Relaxed structures from a DFT study of interstitial H in amorphous In2O3

They can include metastable forms and reference structures, such as a clean host or a free molecule. Learned potentials proposed many of the starting structures, and made any amorphous part.

A periodic cell (1 H, 72 In and 108 O atoms, charge +1), relaxed in HSE06:
181
Lattice="13.4364 0 0 0 13.4364 0 0 0 13.4364" pbc="T T T"
O 12.564 12.079 0.074
O 11.012 4.037 0.192
O 1.989 3.769 0.291
In 7.385 9.674 0.344
O 12.319 1.705 0.404
In 2.169 8.965 0.392
O 8.417 2.13 0.455
O 6.433 7.684 0.456
In 6.869 3.558 0.58
O 0.257 9.602 0.604
O 11.056 6.906 0.665
O 1.707 7 0.806
In 13.234 3.719 1.01
O 7.999 5.359 1.049
O 9.308 13.001 1.11
O 5.649 10.68 1.178
In 13.11 7.02 1.417
O 10.755 10.445 1.369
In 3.725 3.955 1.64
In 10.175 5.263 1.607
O 6.609 0.447 1.727
In 2.875 13.061 1.669
In 10.159 8.493 1.785
O 4.473 5.95 1.883
In 12.793 10.83 2.012
O 5.695 3.421 2.215
In 6.475 6.558 2.246
O 8.045 10.4 2.229
In 12.459 0.879 2.393
In 8.702 1.199 2.389
O 2.942 8.936 2.369
O 1.085 0.108 2.499
O 3.471 1.551 2.484
O 12.611 5.279 2.506
In 6.643 12.031 2.621
O 12.079 8.467 2.694
O 0.074 2.694 2.821
O 8.706 7.498 2.892
In 4.682 9.815 2.861
In 9.834 11.667 2.901
O 10.611 1.819 2.957
O 2.176 4.602 2.966
In 2.845 6.587 3.019
O 4.338 12.075 3.014
O 11.835 12.434 3.04
In 5.473 1.618 3.246
O 9.708 4.67 3.419
O 1 7.524 3.519
O 5.891 8.258 3.576
In 1.76 1.762 3.743
O 8.39 12.921 3.704
O 0.558 10.936 3.78
O 7.571 2.179 3.921
In 7.84 9.125 4.032
In 0.313 4.515 4.127
O 6.859 5.686 4.151
In 1.766 9.355 4.169
O 9.775 9.981 4.186
In 12.508 7.608 4.539
In 10.392 3.122 4.593
O 6.569 10.907 4.55
In 8.95 6.183 4.698
O 3.696 10.085 4.823
O 5.848 0.214 4.91
O 0.336 0.863 5.041
O 4.787 2.813 4.959
O 3.631 6.26 5.011
In 6.793 3.786 5.105
H 7.191 11.457 5.051
In 13.182 12.359 5.128
In 4.487 12.029 5.157
O 1.71 3.248 5.332
In 7.901 0.644 5.433
O 10.835 6.719 5.372
O 12.179 3.697 5.547
In 5.67 6.851 5.518
O 0.058 6.044 5.613
O 7.886 7.849 5.724
O 11.196 12.233 5.736
O 8.802 4.283 5.822
O 12.672 9.252 5.866
In 10.87 10.218 5.864
O 9.731 1.607 5.97
In 3.527 4.307 6.026
O 1.873 8.711 6.193
O 3.459 13.365 6.391
In 0.045 2.306 6.515
O 5.629 4.917 6.526
In 5.002 1.342 6.6
O 8.308 12.622 6.83
O 6.946 2.291 6.854
In 3.838 9.39 6.871
In 11.659 5.658 7.021
In 1.448 6.783 6.953
O 5.062 11.145 7.066
O 5.024 7.814 7.236
O 0.216 11.913 7.191
In 10.439 13.418 7.255
In 9.003 2.967 7.474
In 0.605 9.911 7.468
O 9.856 9.995 7.573
O 12.213 1.154 7.727
In 8.774 8.274 7.682
O 4.102 2.812 7.766
O 2.626 5.324 7.769
In 6.901 11.654 8.006
O 10.677 4.122 8.23
O 10.435 6.977 8.17
O 2.61 10.484 8.233
O 0.965 2.853 8.296
In 5.928 3.929 8.342
O 13.287 6.127 8.335
In 3.562 12.354 8.295
O 7.72 6.66 8.364
O 5.454 13.358 8.599
O 7.058 9.573 8.716
O 9.664 1.392 8.801
O 1.88 7.995 8.766
O 7.996 4.017 9.019
O 12.789 9.458 9.049
In 13.284 13.145 8.959
O 2.003 0.104 9.109
In 6.103 7.606 9.12
O 11.031 12.343 9.113
In 2.729 2.093 9.161
In 9.322 5.682 9.296
In 10.931 10.279 9.375
In 11.469 2.544 9.538
In 0.768 4.525 9.459
O 5.099 5.464 9.52
In 3.236 6.41 9.532
O 7.957 12.034 9.77
In 0.107 7.689 9.951
O 4.309 8.168 10.09
O 5.895 2.761 10.193
O 9.413 9.038 10.156
In 2.808 9.602 10.215
In 9.448 13.376 10.273
O 12.711 1.136 10.418
O 12.516 4.079 10.534
In 5.741 0.625 10.556
O 2.616 3.64 10.614
O 3.72 11.47 10.592
O 1.462 6.119 10.667
In 7.764 10.188 10.674
In 7.976 3.004 10.841
O 3.706 1.092 10.905
O 0.436 12.137 10.946
O 6.793 7.239 11.118
O 10.015 2.973 11.156
O 7.789 0.961 11.29
In 5.02 4.406 11.362
O 9.639 6.072 11.378
O 12.136 7.249 11.361
O 1.177 9.101 11.386
In 2.383 12.888 11.361
O 11.271 10.263 11.657
In 10.427 8.23 11.781
In 11.608 5.27 11.945
O 6.225 9.816 11.97
O 10.523 0.151 12.06
O 7.056 4.427 12.12
O 3.904 6.059 12.06
In 13.28 10.511 12.123
In 5.104 7.835 12.179
In 12.953 0.347 12.291
In 2.823 2.417 12.35
O 5.774 12.957 12.341
In 7.92 6.461 12.647
O 3.692 9.29 12.6
In 4.737 11.178 12.629
O 8.419 11.305 12.58
O 1.536 0.861 12.675
In 1.91 5.639 12.657
In 10.37 2.121 13.018
O 4.649 3.248 13.113
In 10.435 11.715 13.126
O 13.317 5.375 13.193
In 7.631 13.331 13.176
O 9.002 8.379 13.279
O 2.945 11.976 13.398

A periodic cell (1 H, 72 In and 108 O atoms, charge -1), relaxed in r2SCAN:
181
Lattice="13.4364 0 0 0 13.4364 0 0 0 13.4364" pbc="T T T"
O 12.694 12.042 0.081
O 1.938 3.786 0.24
O 11.158 4.106 0.29
In 7.314 9.698 0.299
O 12.343 1.672 0.393
O 8.551 2.238 0.548
O 6.395 7.677 0.501
In 2.26 9.14 0.456
O 11.051 7.043 0.599
O 0.191 9.392 0.634
In 6.888 3.501 0.654
O 1.857 7.109 0.836
In 2.18 13.009 1.016
In 13.301 3.899 1.099
O 8.053 5.352 1.074
O 5.463 10.809 1.118
O 9.379 13.016 1.055
O 10.739 10.447 1.237
O 6.584 0.686 1.401
In 13.143 7.253 1.377
In 4.889 12.911 1.361
In 3.7 3.989 1.702
In 10.288 5.384 1.701
In 9.985 8.554 1.741
O 4.477 5.938 2.012
In 12.701 10.697 2.047
O 8.215 9.979 2.116
O 5.779 3.515 2.344
In 6.545 6.459 2.281
O 0.892 0.262 2.394
In 12.303 0.885 2.391
In 8.559 1.127 2.402
O 3.158 9.058 2.375
O 3.368 2.048 2.491
O 12.513 5.52 2.545
O 11.943 8.621 2.716
O 1.937 4.777 2.809
In 9.706 11.608 2.755
O 13.338 2.803 2.882
O 8.75 7.349 2.949
In 5.005 9.815 2.942
O 10.492 1.745 3.026
In 2.773 6.691 2.953
O 11.765 12.359 3.013
In 5.351 1.708 3.329
O 9.703 4.609 3.437
O 0.963 7.761 3.4
O 4.819 13.13 3.461
O 0.704 11.088 3.603
O 8.318 12.824 3.633
In 1.693 1.831 3.652
O 5.923 8.093 3.67
H 7.023 11.557 3.845
O 7.451 1.966 4.081
In 0.256 4.628 4.137
In 7.88 9.071 4.074
In 1.898 9.52 4.074
O 6.878 5.593 4.226
O 9.736 10.049 4.213
O 6.484 10.82 4.228
In 12.493 7.748 4.524
In 10.427 3.108 4.632
In 8.979 6.143 4.76
O 3.809 10.257 4.754
O 0.372 0.911 5.015
In 13.231 12.381 5.019
O 3.419 6.258 5.114
O 4.864 2.659 5.153
In 6.848 3.706 5.209
In 4.786 12.087 5.244
O 1.71 3.332 5.31
In 8.187 0.367 5.431
O 10.875 6.753 5.393
In 5.605 6.778 5.492
O 12.202 3.777 5.613
O 0.108 6.194 5.56
O 12.678 9.508 5.702
O 11.278 12.417 5.692
O 7.944 7.833 5.767
O 8.863 4.271 5.883
In 10.812 10.443 5.864
O 9.786 1.634 6.042
In 3.545 4.164 6.137
O 1.919 8.788 6.068
O 6.357 13.182 6.095
O 3.562 13.37 6.428
In 0.126 2.349 6.509
O 5.578 4.907 6.547
In 1.706 6.758 6.755
In 3.855 9.39 6.823
In 5.18 1.274 6.873
In 11.727 5.672 7.017
O 8.759 12.499 6.983
O 6.999 2.473 7.1
O 0.259 11.998 7.124
O 4.993 7.759 7.216
O 5.104 11.03 7.181
In 10.601 0.046 7.338
In 0.604 9.969 7.331
In 9.058 2.981 7.57
O 10.008 9.954 7.619
In 8.868 8.262 7.683
O 12.294 1.246 7.772
O 2.634 5.225 7.815
O 4.163 2.804 7.874
In 6.988 11.772 7.863
O 10.531 6.981 8.216
O 2.567 10.472 8.178
O 1.063 2.821 8.308
O 10.75 4.133 8.295
O 13.387 6.096 8.264
O 7.793 6.601 8.322
In 3.604 12.298 8.253
In 6.035 3.949 8.399
O 2.012 7.918 8.637
O 7.169 9.53 8.635
O 5.431 13.36 8.736
O 9.742 1.425 8.915
O 12.866 9.413 8.919
In 13.32 13.156 8.932
O 2.046 0.072 9.102
In 6.184 7.592 9.063
In 2.792 2.056 9.227
O 8.082 4.038 9.171
O 11.131 12.347 9.178
In 0.851 4.533 9.415
In 9.401 5.699 9.358
In 11.054 10.251 9.417
In 3.317 6.372 9.49
In 11.539 2.582 9.622
O 5.182 5.441 9.571
In 0.148 7.643 9.824
O 7.87 12.06 9.77
O 4.396 8.134 10.046
In 2.804 9.488 10.099
O 9.497 9.019 10.172
O 5.941 2.692 10.269
In 9.44 13.318 10.269
O 12.905 1.224 10.42
O 3.722 11.396 10.49
O 12.642 4.097 10.599
O 1.543 6.117 10.645
In 7.802 10.14 10.596
In 5.745 0.576 10.67
O 2.744 3.597 10.682
O 0.34 12.115 10.835
O 3.684 0.999 11.019
In 8.027 2.978 10.953
O 6.898 7.236 11.084
O 12.165 7.231 11.248
O 1.158 9.032 11.246
In 2.296 12.789 11.179
O 10.087 3.005 11.253
O 7.794 0.902 11.389
In 4.999 4.298 11.395
O 9.695 6.04 11.437
O 11.397 10.236 11.651
In 10.498 8.217 11.846
O 6.238 9.791 11.91
O 10.608 0.143 12.011
In 11.682 5.3 11.982
O 3.968 5.987 12.099
In 5.171 7.728 12.146
In 12.874 0.317 12.246
O 7.041 4.4 12.185
In 0.011 10.491 12.165
In 2.828 2.364 12.44
In 4.594 10.994 12.429
O 3.689 9.11 12.476
O 8.46 11.291 12.507
O 5.659 12.824 12.474
O 1.556 0.696 12.725
In 1.954 5.735 12.678
In 7.959 6.43 12.669
In 10.512 11.701 13.041
In 10.434 2.185 13.127
O 2.289 11.338 13.072
O 4.654 3.186 13.21
O 8.928 8.376 13.188
In 7.675 13.211 13.195
O 13.368 5.578 13.26

A periodic cell (1 H, 72 In and 108 O atoms, charge -1), relaxed in HSE06:
181
Lattice="13.4364 0 0 0 13.4364 0 0 0 13.4364" pbc="T T T"
O 12.682 11.996 0.046
O 1.929 3.845 0.185
O 11.258 4.115 0.317
In 7.316 9.687 0.304
O 12.281 1.544 0.375
O 6.388 7.679 0.518
In 2.288 9.208 0.487
O 8.635 2.269 0.613
O 11.056 7.048 0.637
O 0.218 9.421 0.642
In 7.036 3.548 0.72
O 1.891 7.171 0.853
O 9.356 12.972 1.045
In 2.23 13.085 0.99
O 8.078 5.403 1.095
O 5.474 10.815 1.123
In 0.019 4.073 1.21
O 10.744 10.432 1.238
O 6.636 0.644 1.357
In 13.159 7.327 1.395
In 4.924 12.918 1.362
In 3.715 3.976 1.613
In 10.375 5.379 1.729
In 9.987 8.549 1.752
O 4.462 5.904 2.046
In 12.703 10.724 2.039
O 8.221 9.955 2.115
O 5.772 3.478 2.26
In 6.532 6.482 2.296
O 0.904 0.279 2.363
In 12.298 0.888 2.37
In 8.57 1.083 2.396
O 3.166 9.133 2.387
O 3.359 2.114 2.532
O 12.526 5.594 2.603
O 1.827 4.781 2.715
O 11.96 8.636 2.732
In 9.713 11.595 2.75
O 13.315 2.816 2.868
In 2.744 6.655 2.942
O 8.762 7.365 2.979
In 5.024 9.83 2.951
O 11.76 12.369 2.988
O 10.489 1.712 3.061
In 5.339 1.739 3.337
O 9.723 4.611 3.433
O 0.994 7.773 3.416
O 4.852 13.162 3.46
In 1.664 1.845 3.63
O 0.666 11.071 3.645
O 8.339 12.811 3.643
O 5.926 8.1 3.679
H 7.048 11.547 3.847
O 7.441 1.971 4.065
In 7.894 9.065 4.086
In 1.913 9.539 4.077
In 0.241 4.622 4.186
O 6.869 5.586 4.225
O 9.734 10.06 4.22
O 6.502 10.818 4.225
In 12.504 7.717 4.518
In 10.414 3.096 4.628
In 8.991 6.136 4.758
O 3.826 10.296 4.757
O 0.397 0.903 5.014
O 3.421 6.221 5.073
In 13.244 12.387 5.05
O 4.88 2.673 5.163
In 6.855 3.704 5.234
In 4.804 12.117 5.239
O 1.706 3.339 5.285
In 8.185 0.37 5.416
O 10.902 6.699 5.39
In 5.574 6.751 5.479
O 12.192 3.756 5.605
O 0.127 6.194 5.58
O 12.68 9.432 5.742
O 11.299 12.365 5.71
O 7.984 7.821 5.767
O 8.859 4.259 5.875
In 10.843 10.392 5.857
O 9.768 1.634 6.045
In 3.543 4.157 6.132
O 1.959 8.793 6.06
O 6.36 13.214 6.095
O 3.588 13.37 6.446
In 0.104 2.337 6.495
O 5.575 4.904 6.557
In 1.721 6.771 6.743
In 3.895 9.417 6.797
In 5.184 1.283 6.884
O 8.742 12.531 6.987
O 6.988 2.494 7.124
In 11.719 5.673 7.051
O 0.281 11.958 7.125
O 5.007 7.777 7.185
O 5.132 11.054 7.176
In 10.596 0.033 7.319
In 0.624 9.938 7.336
In 9.053 2.978 7.574
O 9.996 9.925 7.595
O 12.299 1.198 7.739
In 8.84 8.253 7.694
O 2.657 5.251 7.77
O 4.149 2.793 7.872
In 6.987 11.815 7.874
O 10.488 6.954 8.216
O 2.604 10.456 8.165
O 1.026 2.855 8.262
O 10.739 4.118 8.304
O 13.37 6.059 8.302
In 3.615 12.295 8.258
In 6.016 3.95 8.415
O 7.771 6.61 8.373
O 1.978 7.911 8.624
O 7.147 9.509 8.668
O 5.44 13.357 8.757
O 9.751 1.423 8.91
O 12.849 9.396 8.9
In 13.303 13.134 8.919
O 2.029 0.054 9.079
In 6.162 7.601 9.083
O 11.131 12.325 9.145
In 2.732 2.043 9.167
O 8.078 4.027 9.184
In 9.382 5.689 9.377
In 11.041 10.241 9.385
In 0.814 4.505 9.473
In 3.29 6.354 9.464
In 11.511 2.581 9.647
O 5.135 5.407 9.593
In 0.137 7.638 9.816
O 7.917 12.036 9.751
O 4.364 8.102 10.042
In 2.801 9.482 10.082
O 9.484 9.033 10.167
O 5.933 2.715 10.291
In 9.449 13.315 10.251
O 12.859 1.2 10.402
O 3.698 11.389 10.488
O 2.568 3.568 10.596
O 12.597 4.097 10.64
In 7.794 10.149 10.598
In 5.703 0.612 10.687
O 1.548 6.131 10.651
O 0.344 12.112 10.833
O 3.645 1.019 10.972
In 8.018 2.952 10.954
O 6.841 7.159 11.117
O 12.153 7.243 11.244
O 1.149 9.054 11.21
In 2.291 12.793 11.169
O 10.06 2.964 11.273
O 7.77 0.889 11.38
In 5.062 4.334 11.446
O 9.701 6.036 11.448
O 11.387 10.221 11.633
In 10.482 8.225 11.819
O 6.238 9.772 11.914
O 10.581 0.083 11.984
In 11.714 5.338 12.029
O 3.982 5.98 12.145
In 13.425 10.474 12.142
In 12.849 0.277 12.223
O 7.076 4.361 12.233
In 5.155 7.731 12.168
In 2.746 2.406 12.349
In 4.593 10.992 12.418
O 5.654 12.806 12.439
O 3.682 9.114 12.478
O 8.449 11.254 12.509
O 1.54 0.709 12.694
In 1.966 5.821 12.684
In 7.973 6.445 12.683
In 10.502 11.676 13.039
In 10.474 2.218 13.139
O 4.552 3.176 13.139
O 2.35 11.376 13.09
O 8.934 8.365 13.18
In 7.677 13.168 13.16
O 13.392 5.69 13.299

A periodic cell (72 In and 108 O atoms), relaxed in r2SCAN:
180
Lattice="13.4364 0 0 0 13.4364 0 0 0 13.4364" pbc="T T T"
O 2.604 11.348 0.03
O 1.971 3.768 0.226
O 13.076 12.028 0.224
O 11.211 4.046 0.29
In 7.296 9.666 0.338
O 12.328 1.556 0.408
O 8.498 2.223 0.48
O 6.403 7.643 0.48
In 2.285 9.097 0.48
In 6.892 3.575 0.625
O 11.062 7.021 0.634
O 0.205 9.34 0.655
O 1.882 7.065 0.855
In 1.594 12.773 1.001
O 8.075 5.367 1.075
O 9.422 13.06 1.059
In 13.393 3.931 1.153
O 10.757 10.452 1.242
O 5.506 10.688 1.269
In 13.165 7.226 1.397
O 6.718 0.454 1.594
In 3.72 3.938 1.702
In 10.34 5.324 1.683
In 10.024 8.538 1.782
O 4.479 5.872 2.012
O 8.088 10.351 2.143
In 12.708 10.621 2.093
O 5.794 3.389 2.31
In 6.539 6.464 2.28
In 8.612 1.222 2.395
O 3.324 1.991 2.424
In 12.301 0.936 2.453
O 3.039 8.92 2.459
O 0.897 0.27 2.565
O 12.5 5.503 2.568
In 6.615 12.046 2.63
O 11.941 8.616 2.749
O 1.885 4.725 2.779
In 9.826 11.671 2.803
O 13.35 2.796 2.902
O 8.636 7.506 2.939
O 10.505 1.834 3.031
In 2.761 6.631 2.963
O 11.825 12.378 3.004
In 4.83 9.661 3.06
In 5.284 1.527 3.162
O 9.677 4.671 3.433
O 0.895 7.657 3.438
O 4.846 12.948 3.428
O 0.71 11.057 3.611
In 1.734 1.868 3.707
O 5.868 7.989 3.687
O 8.383 12.865 3.65
O 7.435 1.922 4.061
In 7.799 9.172 4.105
In 0.236 4.63 4.175
O 6.87 5.559 4.203
In 1.776 9.418 4.176
O 9.744 10.04 4.174
O 6.291 10.687 4.245
In 12.446 7.702 4.561
In 10.386 3.171 4.663
In 8.915 6.178 4.752
O 3.648 10.178 4.862
O 4.816 2.574 5.045
In 13.276 12.389 5.041
O 0.388 0.924 5.06
In 6.789 3.647 5.125
O 3.394 6.2 5.093
O 1.69 3.35 5.334
In 4.723 11.983 5.273
O 10.816 6.747 5.423
In 8.131 0.411 5.476
In 5.551 6.732 5.474
O 12.182 3.774 5.626
O 0.055 6.164 5.623
O 12.687 9.479 5.718
O 11.297 12.395 5.668
O 7.938 7.87 5.754
In 10.821 10.421 5.846
O 8.82 4.26 5.859
O 9.787 1.632 6.03
In 3.531 4.151 6.13
O 6.321 13.111 6.075
O 1.847 8.709 6.174
O 3.515 13.321 6.407
In 0.097 2.357 6.535
O 5.562 4.847 6.503
In 5.132 1.24 6.785
In 1.627 6.714 6.867
In 3.799 9.329 6.919
O 6.982 2.419 7.047
O 8.747 12.504 6.972
In 11.705 5.677 7.056
O 0.255 11.971 7.144
O 4.974 7.704 7.217
O 5.062 10.98 7.23
In 10.597 0.037 7.311
In 0.583 9.948 7.408
In 9.036 2.975 7.552
O 10.017 9.938 7.603
In 8.864 8.253 7.664
O 12.281 1.23 7.783
O 4.152 2.776 7.829
In 6.968 11.753 7.847
O 2.64 5.209 7.861
O 1.04 2.825 8.326
O 10.73 4.132 8.295
O 13.376 6.107 8.316
O 7.806 6.577 8.293
O 10.535 7 8.265
O 2.545 10.461 8.276
In 3.583 12.286 8.25
In 6.026 3.905 8.367
O 7.175 9.505 8.623
O 2.019 7.92 8.728
O 5.405 13.35 8.697
O 9.74 1.418 8.901
In 13.311 13.144 8.936
In 6.191 7.558 9.036
O 12.859 9.436 9.024
O 2.027 0.073 9.094
In 2.789 2.074 9.211
O 8.073 4.022 9.155
O 11.142 12.341 9.167
In 9.389 5.69 9.367
In 11.014 10.257 9.418
In 0.857 4.526 9.456
O 5.208 5.437 9.538
In 3.328 6.373 9.547
In 11.53 2.572 9.619
O 7.872 12.033 9.749
In 0.169 7.651 9.893
O 4.428 8.15 10.041
O 9.481 9.069 10.228
In 2.863 9.52 10.223
In 9.435 13.304 10.249
O 5.945 2.684 10.252
O 12.916 1.215 10.421
In 5.752 0.556 10.622
O 12.618 4.099 10.599
In 7.724 10.127 10.605
O 3.725 11.423 10.637
O 2.744 3.608 10.688
O 1.527 6.11 10.685
In 8.031 2.967 10.941
O 0.363 12.098 10.917
O 3.68 1.044 10.97
O 6.952 7.329 11.074
In 2.324 12.841 11.15
O 10.091 2.959 11.262
O 12.185 7.272 11.33
O 1.194 9.036 11.342
O 7.831 0.898 11.353
In 5.009 4.304 11.364
O 9.71 6.055 11.454
O 11.354 10.286 11.728
In 10.474 8.217 11.864
O 10.66 0.05 11.998
In 11.705 5.304 12.005
O 3.983 6.029 12.024
O 6.198 9.835 11.97
O 7.058 4.438 12.146
In 5.186 7.792 12.117
In 12.865 0.275 12.224
In 13.38 10.423 12.177
In 2.872 2.339 12.45
O 5.67 12.909 12.408
O 3.706 9.173 12.495
O 8.364 11.318 12.54
In 1.991 5.717 12.688
In 7.954 6.447 12.667
In 4.641 11.123 12.681
O 1.608 0.649 12.76
In 10.442 2.138 13.13
In 10.359 11.679 13.061
O 4.684 3.214 13.186
In 7.595 13.275 13.191
O 13.391 5.571 13.282
O 8.952 8.409 13.276
